Computed properties of CdIn2SnAs3P (Cc)

CdIn2SnAs3P was derived from CdIn2SnAs4 (I-42m; itself a constructed crystal) by replacing 25% of the As by P in an ordered pattern, then rearranging the Cd and In atoms into a pattern of space group Cc.

We optimised the atoms and lattice with plane-wave r2SCAN in VASP, keeping the symmetry. For comparison we relaxed it with PBEsol (VASP) and the machine-learned potential PET-OMAD-S.

Computing times, on virtual CPUs of a shared Intel Xeon server
Method | k-points | One run
r2SCAN (VASP) | 4×4×3 | not given
r2SCAN (GPAW) | 4×4×3 | 16 min on 8 CPUs
PBEsol (VASP) | 4×4×3 | not given
CAM-B3LYP (VASP) | 2×2×2 | not given
HSE06 (VASP) | 2×2×2 | not given
PET-OMAD-S | n/a | under 1 s on 1 CPU
One run is the wall time to compute the 16-atom cell from scratch, at fixed geometry with those k-points, plus any analysis of its bands, orbitals and charges, which differs between methods.

The formation energy's elemental references include orthorhombic P.

data_CdIn2SnAs3P
_symmetry_space_group_name_H-M 'Cc'
_symmetry_Int_Tables_number 9
_cell_length_a 12.138
_cell_length_b 8.567
_cell_length_c 8.539
_cell_angle_alpha 90
_cell_angle_beta 90.09
_cell_angle_gamma 90
loop_
_atom_site_label
_atom_site_fract_x
_atom_site_fract_y
_atom_site_fract_z
P1 0.3739 0.2499 0.2467
As1 0.1227 0.0014 0.0001
As2 0.1271 0.4982 0.0004
As3 0.3773 0.7447 0.2531
In1 0.2527 0.2416 0.4956
Cd1 0.0002 0.0112 0.7499
In2 0.4948 0.0042 0.2502
Sn1 0.2513 0.2414 0.004

At 0 K, PET-OMAD-S finds no imaginary vibration at the zone centre. In r2SCAN another ordering, of space group Cm, lies 15 meV/atom lower.

Method | Formation energy (eV/atom) | Volume per atom (Å³) | Bulk modulus (GPa)
r2SCAN | −0.272 | 27.75 | n/a
PBEsol | −0.124 | 27.41 | n/a
PET-OMAD-S | −0.131 | 27.39 | 55

It has no band gap in r2SCAN.